Relaxed structures from a DFT study of O at the Σ17 (410)[001] symmetric tilt grain boundary in fcc Cu

They can include metastable forms and reference structures, such as a clean host or a free molecule. Learned potentials proposed many of the starting structures, and made any amorphous part.

A periodic cell (Cu162O), relaxed in r2SCAN with the first 27 atoms held:
163
Lattice="5.3635 -7.3714 0 5.3635 7.3714 0 0 0 23.923" pbc="T T T"
Cu 3.576 -4.219 0
Cu 7.151 -4.219 0
Cu 1.788 -2.368 0
Cu 5.363 -2.368 0
Cu 8.939 -2.368 0
Cu 3.576 -0.563 0
Cu 7.151 -0.563 0
Cu 5.363 3.152 0
Cu 5.363 6.808 0
Cu 5.363 -5.794 1.153
Cu 3.576 1.577 1.153
Cu 7.151 1.577 1.153
Cu 1.788 -0.205 1.53
Cu 5.363 -0.205 1.53
Cu 8.939 -0.205 1.53
Cu 3.576 -2.046 1.851
Cu 7.151 -2.046 1.851
Cu 5.363 5.325 1.851
Cu 3.576 -2.046 22.072
Cu 7.151 -2.046 22.072
Cu 5.363 5.325 22.072
Cu 1.788 -0.205 22.393
Cu 5.363 -0.205 22.393
Cu 8.939 -0.205 22.393
Cu 5.363 -5.794 22.77
Cu 3.576 1.577 22.77
Cu 7.151 1.577 22.77
Cu 5.363 -3.663 2.187
Cu 3.577 3.708 2.187
Cu 7.151 3.708 2.188
Cu 1.788 2.004 2.726
Cu 5.364 2.003 2.728
Cu 8.939 2.003 2.727
Cu 5.363 -7.184 3.196
Cu 3.578 0.187 3.195
Cu 7.152 0.183 3.196
Cu 1.789 -1.557 3.602
Cu 5.367 -1.56 3.602
Cu 8.94 -1.56 3.602
Cu 3.576 -3.26 4.011
Cu 7.153 -3.261 4.011
Cu 5.366 4.112 4.011
Cu 5.363 -4.977 4.422
Cu 3.579 2.394 4.422
Cu 7.153 2.39 4.424
Cu 1.79 0.646 4.874
Cu 5.369 0.637 4.877
Cu 8.938 0.637 4.877
Cu 3.582 -1.109 5.329
Cu 7.156 -1.113 5.338
Cu 5.364 6.263 5.33
Cu 5.368 -2.84 5.757
Cu 3.58 4.532 5.756
Cu 7.155 4.532 5.756
Cu 3.572 -4.565 6.161
Cu 7.156 -4.559 6.164
Cu 5.375 2.806 6.16
Cu 5.362 -6.289 6.585
Cu 3.587 1.082 6.584
Cu 7.157 1.07 6.597
Cu 1.794 -0.656 7.022
Cu 5.37 -0.673 7.047
Cu 8.946 -0.672 7.047
Cu 3.582 -2.419 7.485
Cu 7.159 -2.416 7.5
Cu 5.371 4.952 7.484
Cu 5.348 -4.142 7.902
Cu 3.606 3.23 7.901
Cu 7.158 3.23 7.914
Cu 1.796 1.523 8.309
Cu 5.379 1.519 8.322
Cu 8.936 1.519 8.323
Cu 3.584 -0.208 8.728
Cu 5.371 7.163 8.729
Cu 7.158 -0.242 8.751
Cu 1.797 -1.991 9.138
Cu 5.341 -2.036 9.214
Cu 8.979 -2.035 9.216
Cu 7.159 -3.75 9.62
Cu 3.535 -3.732 9.736
Cu 5.418 3.641 9.736
Cu 5.347 -5.355 10.069
Cu 3.607 2.019 10.071
Cu 7.158 1.982 10.072
Cu 1.798 0.224 10.411
Cu 5.367 0.164 10.417
Cu 8.952 0.162 10.419
Cu 3.496 -1.582 10.789
Cu 7.159 -1.582 10.787
Cu 5.464 5.791 10.79
Cu 5.166 -3.223 11.65
Cu 3.801 4.155 11.668
Cu 1.798 2.268 11.94
Cu 5.357 -6.821 11.955
Cu 3.601 0.548 11.954
Cu 7.16 0.558 11.957
Cu 5.411 2.326 11.954
Cu 8.908 2.326 11.955
Cu 7.161 4.211 12.1
O 7.164 -3.098 12.188
Cu 3.635 -1.59 13.11
Cu 5.326 5.786 13.114
Cu 7.157 -1.464 13.241
Cu 1.797 0.18 13.476
Cu 5.369 0.235 13.524
Cu 8.948 0.233 13.523
Cu 5.375 -5.361 13.838
Cu 3.58 2.011 13.836
Cu 7.159 2.049 13.826
Cu 3.605 -3.721 14.163
Cu 5.349 3.652 14.16
Cu 7.158 -3.703 14.264
Cu 1.798 -2.022 14.672
Cu 5.352 -1.968 14.785
Cu 8.965 -1.969 14.782
Cu 3.572 -0.202 15.178
Cu 7.157 -0.149 15.227
Cu 5.382 7.17 15.178
Cu 1.796 1.543 15.582
Cu 5.359 1.562 15.607
Cu 8.958 1.562 15.607
Cu 5.37 -4.118 16.002
Cu 7.157 3.245 15.995
Cu 3.585 3.253 16.003
Cu 3.564 -2.41 16.418
Cu 7.159 -2.386 16.433
Cu 5.388 4.962 16.415
Cu 1.794 -0.653 16.864
Cu 5.356 -0.63 16.9
Cu 8.958 -0.629 16.899
Cu 5.381 -6.272 17.332
Cu 3.57 1.099 17.331
Cu 7.157 1.115 17.346
Cu 3.586 -4.544 17.761
Cu 7.157 -4.543 17.754
Cu 5.362 2.828 17.761
Cu 5.365 -2.821 18.158
Cu 7.155 4.541 18.158
Cu 3.583 4.552 18.158
Cu 3.572 -1.099 18.586
Cu 7.155 -1.089 18.587
Cu 5.375 6.274 18.586
Cu 1.792 0.652 19.042
Cu 5.361 0.658 19.052
Cu 8.947 0.659 19.052
Cu 5.37 -4.965 19.499
Cu 3.574 2.407 19.499
Cu 7.154 2.409 19.507
Cu 3.578 -3.25 19.911
Cu 7.152 -3.247 19.906
Cu 5.365 4.122 19.911
Cu 1.789 -1.554 20.318
Cu 5.363 -1.55 20.317
Cu 8.942 -1.549 20.316
Cu 5.367 -7.178 20.726
Cu 3.575 0.193 20.727
Cu 7.152 0.194 20.726
Cu 1.788 2.011 21.198
Cu 5.362 2.012 21.2
Cu 8.942 2.011 21.201
Cu 5.365 -3.659 21.735
Cu 3.574 3.712 21.734
Cu 7.152 3.713 21.737

A periodic cell (Cu162O), relaxed in r2SCAN with the first 27 atoms held:
163
Lattice="5.3635 -7.3714 0 5.3635 7.3714 0 0 0 23.923" pbc="T T T"
Cu 3.576 -4.219 0
Cu 7.151 -4.219 0
Cu 1.788 -2.368 0
Cu 5.363 -2.368 0
Cu 8.939 -2.368 0
Cu 3.576 -0.563 0
Cu 7.151 -0.563 0
Cu 5.363 3.152 0
Cu 5.363 6.808 0
Cu 5.363 -5.794 1.153
Cu 3.576 1.577 1.153
Cu 7.151 1.577 1.153
Cu 1.788 -0.205 1.53
Cu 5.363 -0.205 1.53
Cu 8.939 -0.205 1.53
Cu 3.576 -2.046 1.851
Cu 7.151 -2.046 1.851
Cu 5.363 5.325 1.851
Cu 3.576 -2.046 22.072
Cu 7.151 -2.046 22.072
Cu 5.363 5.325 22.072
Cu 1.788 -0.205 22.393
Cu 5.363 -0.205 22.393
Cu 8.939 -0.205 22.393
Cu 5.363 -5.794 22.77
Cu 3.576 1.577 22.77
Cu 7.151 1.577 22.77
Cu 5.365 -3.66 2.187
Cu 3.576 3.71 2.184
Cu 7.152 3.711 2.185
Cu 1.789 2.008 2.726
Cu 5.364 2.007 2.725
Cu 8.94 2.008 2.727
Cu 5.365 -7.178 3.197
Cu 3.577 0.191 3.194
Cu 7.154 0.191 3.194
Cu 1.79 -1.554 3.604
Cu 5.368 -1.552 3.603
Cu 8.944 -1.554 3.603
Cu 3.577 -3.252 4.014
Cu 7.157 -3.252 4.013
Cu 5.366 4.116 4.014
Cu 5.368 -4.964 4.426
Cu 3.583 2.403 4.42
Cu 7.151 2.402 4.421
Cu 5.369 0.649 4.877
Cu 1.793 0.652 4.878
Cu 8.944 0.652 4.879
Cu 3.579 -1.098 5.332
Cu 7.163 -1.097 5.332
Cu 5.369 6.273 5.335
Cu 5.371 -2.816 5.754
Cu 3.59 4.544 5.761
Cu 7.152 4.543 5.761
Cu 3.568 -4.549 6.161
Cu 7.176 -4.548 6.16
Cu 5.371 2.819 6.175
Cu 5.374 -6.282 6.586
Cu 3.589 1.094 6.588
Cu 7.154 1.094 6.588
Cu 1.799 -0.65 7.041
Cu 8.95 -0.651 7.043
Cu 5.371 -0.646 7.041
Cu 3.571 -2.407 7.491
Cu 7.177 -2.405 7.492
Cu 5.376 4.97 7.503
Cu 5.375 -4.136 7.84
Cu 3.601 3.246 7.929
Cu 7.145 3.242 7.93
Cu 1.812 1.543 8.315
Cu 5.372 1.543 8.342
Cu 8.937 1.54 8.315
Cu 3.581 -0.193 8.744
Cu 7.167 -0.194 8.743
Cu 5.377 7.176 8.739
Cu 5.373 -1.929 9.136
Cu 1.782 -1.999 9.201
Cu 8.972 -1.996 9.203
Cu 3.519 -3.723 9.7
Cu 7.234 -3.719 9.706
Cu 5.375 3.662 9.778
Cu 5.377 -5.402 10.036
Cu 3.599 2.033 10.116
Cu 7.15 2.032 10.115
Cu 1.798 0.218 10.424
Cu 5.376 0.21 10.432
Cu 8.956 0.218 10.425
O 5.374 -3.407 10.53
Cu 3.526 -1.568 10.812
Cu 7.223 -1.564 10.811
Cu 5.38 5.806 10.815
Cu 5.376 -6.796 11.975
Cu 3.587 0.538 11.972
Cu 7.164 0.54 11.972
Cu 1.849 2.339 12.011
Cu 5.373 2.339 11.977
Cu 8.902 2.338 12.012
Cu 3.624 4.213 11.969
Cu 7.125 4.207 11.983
Cu 5.375 -3.169 12.483
Cu 3.53 -1.583 13.145
Cu 7.221 -1.585 13.143
Cu 5.374 5.792 13.127
Cu 1.791 0.204 13.516
Cu 5.374 0.166 13.499
Cu 8.958 0.204 13.515
Cu 3.603 2.017 13.839
Cu 7.145 2.019 13.838
Cu 5.375 -5.353 13.865
Cu 3.558 -3.726 14.208
Cu 7.192 -3.727 14.209
Cu 5.372 3.652 14.175
Cu 1.775 -2.009 14.738
Cu 5.375 -2.013 14.724
Cu 8.973 -2.008 14.741
Cu 3.582 -0.204 15.192
Cu 7.164 -0.203 15.191
Cu 5.373 7.169 15.196
Cu 1.804 1.535 15.607
Cu 5.373 1.529 15.591
Cu 8.944 1.537 15.609
Cu 5.374 -4.131 16.02
Cu 3.593 3.236 16.008
Cu 7.152 3.237 16.009
Cu 3.579 -2.412 16.424
Cu 7.167 -2.412 16.426
Cu 5.372 4.956 16.435
Cu 1.794 -0.659 16.884
Cu 5.371 -0.666 16.875
Cu 8.947 -0.657 16.885
Cu 5.371 -6.281 17.336
Cu 3.587 1.086 17.338
Cu 7.153 1.087 17.337
Cu 3.579 -4.555 17.757
Cu 7.161 -4.555 17.758
Cu 5.37 2.811 17.758
Cu 5.367 -2.834 18.163
Cu 3.583 4.537 18.166
Cu 7.155 4.537 18.166
Cu 3.579 -1.104 18.588
Cu 7.157 -1.105 18.589
Cu 5.369 6.27 18.59
Cu 1.794 0.647 19.045
Cu 5.367 0.641 19.044
Cu 8.942 0.646 19.044
Cu 5.366 -4.973 19.502
Cu 3.579 2.397 19.501
Cu 7.154 2.398 19.501
Cu 3.577 -3.256 19.909
Cu 7.154 -3.256 19.909
Cu 5.367 4.116 19.909
Cu 1.789 -1.555 20.32
Cu 5.365 -1.556 20.318
Cu 8.942 -1.555 20.319
Cu 5.365 -7.181 20.727
Cu 3.578 0.189 20.728
Cu 7.153 0.189 20.728
Cu 1.789 2.007 21.197
Cu 5.366 2.004 21.194
Cu 8.94 2.006 21.196
Cu 5.364 -3.661 21.735
Cu 3.577 3.71 21.735
Cu 7.151 3.71 21.735

A periodic cell (Cu162O), relaxed in r2SCAN with the first 27 atoms held:
163
Lattice="5.3635 -7.3714 0 5.3635 7.3714 0 0 0 23.923" pbc="T T T"
Cu 3.576 -4.219 0
Cu 7.151 -4.219 0
Cu 1.788 -2.368 0
Cu 5.363 -2.368 0
Cu 8.939 -2.368 0
Cu 3.576 -0.563 0
Cu 7.151 -0.563 0
Cu 5.363 3.152 0
Cu 5.363 6.808 0
Cu 5.363 -5.794 1.153
Cu 3.576 1.577 1.153
Cu 7.151 1.577 1.153
Cu 1.788 -0.205 1.53
Cu 5.363 -0.205 1.53
Cu 8.939 -0.205 1.53
Cu 3.576 -2.046 1.851
Cu 7.151 -2.046 1.851
Cu 5.363 5.325 1.851
Cu 3.576 -2.046 22.072
Cu 7.151 -2.046 22.072
Cu 5.363 5.325 22.072
Cu 1.788 -0.205 22.393
Cu 5.363 -0.205 22.393
Cu 8.939 -0.205 22.393
Cu 5.363 -5.794 22.77
Cu 3.576 1.577 22.77
Cu 7.151 1.577 22.77
Cu 5.363 -3.66 2.186
Cu 3.575 3.71 2.183
Cu 7.152 3.71 2.187
Cu 1.787 2.009 2.721
Cu 5.365 2.005 2.724
Cu 8.939 2.008 2.726
Cu 5.362 -7.178 3.194
Cu 3.576 0.189 3.191
Cu 7.152 0.191 3.194
Cu 1.788 -1.554 3.601
Cu 5.368 -1.555 3.603
Cu 8.941 -1.555 3.599
Cu 3.575 -3.253 4.016
Cu 7.153 -3.255 4.01
Cu 5.363 4.114 4.01
Cu 5.365 -4.966 4.423
Cu 3.58 2.4 4.412
Cu 7.152 2.401 4.422
Cu 5.367 0.643 4.874
Cu 1.789 0.653 4.868
Cu 8.939 0.65 4.878
Cu 3.58 -1.099 5.326
Cu 7.161 -1.104 5.33
Cu 5.362 6.272 5.326
Cu 5.372 -2.827 5.758
Cu 3.581 4.539 5.753
Cu 7.146 4.543 5.755
Cu 7.168 -4.553 6.158
Cu 3.573 -4.55 6.165
Cu 5.368 2.811 6.161
Cu 5.368 -6.277 6.581
Cu 3.582 1.093 6.581
Cu 7.152 1.085 6.585
Cu 5.372 -0.656 7.04
Cu 8.946 -0.657 7.042
Cu 1.789 -0.639 7.022
Cu 3.57 -2.4 7.474
Cu 7.182 -2.415 7.499
Cu 5.356 4.964 7.484
Cu 5.377 -4.13 7.883
Cu 3.606 3.24 7.915
Cu 7.129 3.233 7.909
Cu 5.363 1.531 8.329
Cu 8.935 1.524 8.313
Cu 1.798 1.554 8.318
Cu 3.572 -0.189 8.729
Cu 7.166 -0.21 8.747
Cu 5.366 7.175 8.731
Cu 1.759 -1.977 9.138
Cu 5.407 -1.951 9.134
Cu 8.981 -2.006 9.222
Cu 3.466 -3.768 9.633
Cu 7.225 -3.73 9.715
Cu 5.391 3.656 9.768
Cu 5.375 -5.366 10.053
Cu 3.603 2.03 10.107
Cu 7.135 1.995 10.102
Cu 1.792 0.229 10.417
Cu 5.366 0.213 10.422
Cu 8.961 0.205 10.428
O 4.82 -2.941 10.746
Cu 3.437 -1.552 10.81
Cu 7.214 -1.59 10.817
Cu 5.43 5.798 10.819
Cu 3.615 4.204 11.889
Cu 5.372 -6.784 11.969
Cu 3.579 0.544 11.973
Cu 7.162 0.534 11.97
Cu 5.363 2.327 11.973
Cu 8.902 2.334 11.998
Cu 1.83 2.358 11.97
Cu 7.057 4.19 12.177
Cu 5.481 -3.233 12.521
Cu 5.317 5.808 13.132
Cu 3.561 -1.578 13.165
Cu 7.25 -1.582 13.152
Cu 1.789 0.189 13.509
Cu 5.377 0.172 13.504
Cu 8.954 0.222 13.523
Cu 3.594 2.005 13.841
Cu 7.142 2.031 13.833
Cu 5.388 -5.364 13.875
Cu 3.571 -3.733 14.21
Cu 7.207 -3.729 14.229
Cu 5.345 3.654 14.177
Cu 1.769 -2.024 14.713
Cu 5.395 -2.007 14.74
Cu 8.968 -1.996 14.776
Cu 3.586 -0.207 15.197
Cu 7.165 -0.195 15.197
Cu 5.374 7.169 15.201
Cu 1.808 1.525 15.61
Cu 5.375 1.533 15.595
Cu 8.946 1.538 15.617
Cu 5.377 -4.132 16.022
Cu 3.593 3.232 16.016
Cu 7.151 3.235 16.012
Cu 3.578 -2.414 16.418
Cu 7.169 -2.409 16.442
Cu 5.378 4.954 16.438
Cu 1.797 -0.667 16.88
Cu 5.373 -0.662 16.884
Cu 8.948 -0.651 16.899
Cu 5.374 -6.281 17.34
Cu 3.587 1.083 17.341
Cu 7.154 1.089 17.343
Cu 3.58 -4.554 17.759
Cu 7.162 -4.556 17.761
Cu 5.369 2.812 17.764
Cu 5.367 -2.834 18.163
Cu 3.587 4.537 18.17
Cu 7.158 4.534 18.167
Cu 3.579 -1.107 18.589
Cu 7.157 -1.103 18.596
Cu 5.373 6.27 18.592
Cu 1.795 0.645 19.045
Cu 5.367 0.643 19.049
Cu 8.944 0.65 19.05
Cu 5.367 -4.972 19.504
Cu 3.579 2.397 19.504
Cu 7.154 2.398 19.505
Cu 3.578 -3.257 19.911
Cu 7.155 -3.255 19.909
Cu 5.369 4.117 19.911
Cu 1.791 -1.556 20.32
Cu 5.365 -1.556 20.319
Cu 8.944 -1.554 20.321
Cu 5.366 -7.182 20.729
Cu 3.578 0.188 20.729
Cu 7.153 0.189 20.73
Cu 1.789 2.008 21.198
Cu 5.365 2.006 21.197
Cu 8.94 2.008 21.2
Cu 5.364 -3.661 21.737
Cu 3.577 3.71 21.735
Cu 7.152 3.71 21.736

A periodic cell (Cu162O), relaxed in r2SCAN with the first 27 atoms held:
163
Lattice="5.3635 -7.3714 0 5.3635 7.3714 0 0 0 23.923" pbc="T T T"
Cu 3.576 -4.219 0
Cu 7.151 -4.219 0
Cu 1.788 -2.368 0
Cu 5.363 -2.368 0
Cu 8.939 -2.368 0
Cu 3.576 -0.563 0
Cu 7.151 -0.563 0
Cu 5.363 3.152 0
Cu 5.363 6.808 0
Cu 5.363 -5.794 1.153
Cu 3.576 1.577 1.153
Cu 7.151 1.577 1.153
Cu 1.788 -0.205 1.53
Cu 5.363 -0.205 1.53
Cu 8.939 -0.205 1.53
Cu 3.576 -2.046 1.851
Cu 7.151 -2.046 1.851
Cu 5.363 5.325 1.851
Cu 3.576 -2.046 22.072
Cu 7.151 -2.046 22.072
Cu 5.363 5.325 22.072
Cu 1.788 -0.205 22.393
Cu 5.363 -0.205 22.393
Cu 8.939 -0.205 22.393
Cu 5.363 -5.794 22.77
Cu 3.576 1.577 22.77
Cu 7.151 1.577 22.77
Cu 5.358 -3.653 2.187
Cu 3.573 3.717 2.191
Cu 7.142 3.719 2.194
Cu 1.784 2.027 2.725
Cu 5.358 2.021 2.733
Cu 8.93 2.026 2.723
Cu 5.355 -7.157 3.2
Cu 3.571 0.213 3.203
Cu 7.138 0.209 3.204
Cu 1.778 -1.525 3.614
Cu 5.351 -1.533 3.61
Cu 8.925 -1.529 3.612
Cu 3.555 -3.223 4.023
Cu 7.136 -3.222 4.014
Cu 5.349 4.15 4.029
Cu 5.342 -4.928 4.419
Cu 3.57 2.441 4.432
Cu 7.136 2.439 4.432
Cu 1.775 0.701 4.881
Cu 5.354 0.68 4.901
Cu 8.913 0.693 4.878
Cu 5.344 6.325 5.342
Cu 3.566 -1.055 5.351
Cu 7.12 -1.065 5.358
Cu 5.332 -2.787 5.777
Cu 3.544 4.596 5.78
Cu 7.137 4.6 5.783
Cu 3.545 -4.488 6.186
Cu 7.125 -4.483 6.156
Cu 5.362 2.871 6.182
Cu 5.319 -6.191 6.582
Cu 3.571 1.153 6.599
Cu 7.137 1.153 6.61
Cu 1.77 -0.556 7.033
Cu 8.9 -0.583 7.038
Cu 5.337 -0.613 7.102
Cu 3.553 -2.329 7.542
Cu 5.329 5.026 7.485
Cu 7.08 -2.368 7.551
Cu 3.569 3.301 7.916
Cu 5.301 -4.03 7.974
Cu 7.136 3.334 7.971
Cu 5.368 1.606 8.337
Cu 1.746 1.673 8.265
Cu 8.893 1.666 8.378
Cu 10.655 -0.091 8.697
Cu 7.144 -0.151 8.752
Cu 3.557 -0.119 8.781
Cu 8.899 -1.959 9.143
Cu 1.703 -1.84 9.117
Cu 5.306 -1.918 9.343
Cu 7.153 -3.684 9.795
Cu 5.364 3.709 9.762
Cu 3.411 -3.521 9.909
Cu 5.278 -5.218 10.145
Cu 3.596 2.081 10.084
Cu 7.15 2.102 10.168
Cu 1.719 0.45 10.265
Cu 5.418 0.298 10.4
Cu 8.929 0.281 10.424
Cu 5.217 5.845 10.735
Cu 7.247 -1.532 10.818
O 4.237 -2.2 11.123
Cu 2.148 -1.535 11.447
Cu 3.563 0.465 11.864
Cu 5.437 -6.862 11.954
Cu 7.159 0.576 11.998
Cu 1.863 2.295 11.98
Cu 5.249 2.274 11.975
Cu 3.546 4.204 11.985
Cu 5.565 -3.319 12.125
Cu 9.008 2.247 12.052
Cu 7.089 3.754 12.404
Cu 3.815 -1.686 13.064
Cu 7.181 -1.594 13.139
Cu 5.444 5.668 13.059
Cu 1.866 0.077 13.489
Cu 9.001 0.104 13.487
Cu 5.379 0.171 13.512
Cu 5.447 -5.426 13.844
Cu 3.586 1.913 13.832
Cu 7.197 1.896 13.953
Cu 3.656 -3.813 14.23
Cu 7.211 -3.767 14.161
Cu 5.356 3.553 14.218
Cu 1.881 -2.122 14.648
Cu 8.997 -2.072 14.694
Cu 5.44 -2.076 14.762
Cu 5.424 7.077 15.149
Cu 3.622 -0.313 15.168
Cu 7.195 -0.272 15.206
Cu 1.833 1.457 15.584
Cu 5.378 1.468 15.627
Cu 9.011 1.455 15.609
Cu 5.426 -4.197 16.017
Cu 3.595 3.178 16.001
Cu 7.19 3.183 16.033
Cu 3.619 -2.48 16.43
Cu 7.209 -2.468 16.428
Cu 5.412 4.901 16.401
Cu 1.824 -0.734 16.852
Cu 5.395 -0.714 16.892
Cu 8.99 -0.719 16.87
Cu 5.41 -6.348 17.322
Cu 3.594 1.025 17.326
Cu 7.188 1.04 17.332
Cu 3.616 -4.606 17.757
Cu 7.185 -4.606 17.758
Cu 5.382 2.774 17.759
Cu 5.397 -2.875 18.163
Cu 3.611 4.496 18.16
Cu 7.179 4.494 18.165
Cu 3.594 -1.147 18.586
Cu 7.184 -1.139 18.583
Cu 5.394 6.224 18.581
Cu 1.808 0.603 19.037
Cu 5.382 0.613 19.038
Cu 8.968 0.609 19.035
Cu 5.384 -5.006 19.496
Cu 3.591 2.364 19.496
Cu 7.17 2.367 19.493
Cu 3.595 -3.282 19.91
Cu 7.171 -3.278 19.907
Cu 5.381 4.09 19.912
Cu 1.801 -1.578 20.319
Cu 5.378 -1.574 20.316
Cu 8.955 -1.575 20.316
Cu 5.374 -7.202 20.725
Cu 3.585 0.169 20.724
Cu 7.163 0.172 20.723
Cu 1.794 1.99 21.191
Cu 5.371 1.989 21.19
Cu 8.946 1.989 21.19
Cu 5.37 -3.668 21.732
Cu 3.583 3.702 21.732
Cu 7.158 3.702 21.733

A periodic cell (Cu162), relaxed in r2SCAN with the first 27 atoms held:
162
Lattice="5.3635 -7.3714 0 5.3635 7.3714 0 0 0 23.923" pbc="T T T"
Cu 3.576 -4.219 0
Cu 7.151 -4.219 0
Cu 1.788 -2.368 0
Cu 5.363 -2.368 0
Cu 8.939 -2.368 0
Cu 3.576 -0.563 0
Cu 7.151 -0.563 0
Cu 5.363 3.152 0
Cu 5.363 6.808 0
Cu 5.363 -5.794 1.153
Cu 3.576 1.577 1.153
Cu 7.151 1.577 1.153
Cu 1.788 -0.205 1.53
Cu 5.363 -0.205 1.53
Cu 8.939 -0.205 1.53
Cu 3.576 -2.046 1.851
Cu 7.151 -2.046 1.851
Cu 5.363 5.325 1.851
Cu 3.576 -2.046 22.072
Cu 7.151 -2.046 22.072
Cu 5.363 5.325 22.072
Cu 1.788 -0.205 22.393
Cu 5.363 -0.205 22.393
Cu 8.939 -0.205 22.393
Cu 5.363 -5.794 22.77
Cu 3.576 1.577 22.77
Cu 7.151 1.577 22.77
Cu 5.361 -3.654 2.191
Cu 3.575 3.717 2.199
Cu 7.142 3.719 2.193
Cu 1.788 2.022 2.735
Cu 5.358 2.02 2.739
Cu 8.931 2.025 2.725
Cu 5.361 -7.157 3.206
Cu 3.572 0.21 3.211
Cu 7.139 0.209 3.206
Cu 1.783 -1.526 3.619
Cu 5.351 -1.533 3.613
Cu 8.932 -1.527 3.616
Cu 3.557 -3.225 4.022
Cu 7.142 -3.219 4.019
Cu 5.358 4.151 4.036
Cu 5.347 -4.929 4.423
Cu 3.575 2.436 4.447
Cu 7.138 2.439 4.435
Cu 1.785 0.694 4.902
Cu 5.354 0.68 4.91
Cu 8.919 0.696 4.878
Cu 3.567 -1.062 5.37
Cu 7.122 -1.062 5.358
Cu 5.359 6.325 5.354
Cu 5.327 -2.783 5.781
Cu 3.563 4.595 5.781
Cu 7.148 4.599 5.796
Cu 3.547 -4.483 6.191
Cu 7.135 -4.482 6.154
Cu 5.366 2.873 6.197
Cu 5.328 -6.195 6.588
Cu 3.584 1.138 6.631
Cu 7.137 1.161 6.614
Cu 8.909 -0.581 7.027
Cu 1.786 -0.571 7.076
Cu 5.341 -0.614 7.114
Cu 7.097 -2.37 7.52
Cu 5.353 5.034 7.507
Cu 3.558 -2.34 7.599
Cu 3.579 3.296 7.923
Cu 5.311 -4.032 7.961
Cu 7.151 3.349 7.992
Cu 1.756 1.673 8.256
Cu 5.387 1.606 8.37
Cu 8.901 1.666 8.357
Cu 7.157 -0.134 8.746
Cu 10.657 -0.089 8.712
Cu 3.584 -0.166 8.852
Cu 8.882 -1.951 9.107
Cu 1.714 -1.849 9.206
Cu 5.339 -1.965 9.338
Cu 7.158 -3.69 9.786
Cu 5.36 3.71 9.765
Cu 5.236 -5.148 10.141
Cu 3.605 2.082 10.096
Cu 7.212 2.174 10.179
Cu 3.458 -3.276 10.252
Cu 1.707 0.489 10.256
Cu 5.44 0.25 10.422
Cu 8.924 0.311 10.407
Cu 7.24 -1.535 10.807
Cu 5.109 5.827 10.758
Cu 1.994 -1.429 11.549
Cu 3.565 0.413 11.835
Cu 5.42 -6.849 11.937
Cu 5.571 -3.242 11.917
Cu 7.183 0.59 11.984
Cu 1.854 2.299 11.976
Cu 5.283 2.277 11.965
Cu 9.042 2.309 12.062
Cu 3.546 4.176 12.055
Cu 7.147 3.797 12.367
Cu 3.836 -1.784 12.92
Cu 7.15 -1.599 13.116
Cu 5.39 5.699 13.086
Cu 1.848 0.128 13.496
Cu 5.359 0.135 13.455
Cu 8.988 0.13 13.489
Cu 5.438 -5.417 13.846
Cu 3.587 1.924 13.795
Cu 7.174 1.908 13.929
Cu 3.644 -3.8 14.228
Cu 7.2 -3.763 14.158
Cu 5.358 3.568 14.19
Cu 1.878 -2.096 14.614
Cu 5.407 -2.074 14.729
Cu 8.963 -2.06 14.691
Cu 3.617 -0.312 15.129
Cu 7.17 -0.267 15.183
Cu 5.413 7.095 15.156
Cu 1.835 1.473 15.58
Cu 5.361 1.466 15.59
Cu 8.989 1.468 15.599
Cu 5.412 -4.187 16.008
Cu 3.596 3.189 15.985
Cu 7.176 3.197 16.009
Cu 3.603 -2.469 16.42
Cu 7.188 -2.461 16.418
Cu 5.402 4.913 16.381
Cu 1.825 -0.725 16.835
Cu 5.38 -0.712 16.872
Cu 8.972 -0.709 16.858
Cu 5.401 -6.337 17.316
Cu 3.592 1.031 17.31
Cu 7.169 1.046 17.314
Cu 3.602 -4.598 17.747
Cu 7.181 -4.598 17.747
Cu 5.377 2.779 17.739
Cu 3.604 4.505 18.147
Cu 5.387 -2.87 18.158
Cu 7.167 4.501 18.155
Cu 3.59 -1.14 18.581
Cu 7.172 -1.133 18.573
Cu 5.388 6.232 18.568
Cu 1.806 0.606 19.025
Cu 5.376 0.615 19.029
Cu 8.958 0.613 19.024
Cu 5.38 -5.002 19.486
Cu 3.589 2.369 19.484
Cu 7.162 2.37 19.484
Cu 3.587 -3.278 19.903
Cu 7.168 -3.274 19.901
Cu 5.375 4.094 19.904
Cu 1.796 -1.574 20.314
Cu 5.375 -1.572 20.313
Cu 8.951 -1.571 20.309
Cu 5.371 -7.199 20.718
Cu 3.582 0.173 20.722
Cu 7.16 0.174 20.718
Cu 1.794 1.989 21.183
Cu 5.369 1.989 21.185
Cu 8.944 1.988 21.183
Cu 5.368 -3.669 21.726
Cu 3.58 3.703 21.728
Cu 7.156 3.702 21.729
